Relaxed structures from a DFT study of a free-standing 0.44 nm diameter [100] nanowire of W (Im-3m); 3 atoms per repeat

They can include metastable forms, forms that only their symmetry keeps from distorting, and reference structures, such as a clean host or a free molecule. Many lattices were held, and may come from another functional.

A wire (3 W atoms), relaxed in PBEsol:
3
Lattice="3.1728 0 0 0 14.3 0 0 -7.15 12.3842" pbc="T F F"
W 0 2.872 5.489
W 1.586 4.762 5.709
W 1.586 3.091 7.379

A wire (3 W atoms), relaxed in r2SCAN:
3
Lattice="3.1728 0 0 0 14.3 0 0 -7.15 12.3842" pbc="T F F"
W 0 2.874 5.491
W 1.586 4.767 5.702
W 1.586 3.084 7.384

A wire (3 W atoms, net moment 0.6 μB), relaxed in r2SCAN:
3
Lattice="3.1728 0 0 0 14.3 0 0 -7.15 12.3842" pbc="T F F"
W 0 2.876 5.492
W 1.586 4.767 5.701
W 1.586 3.082 7.384
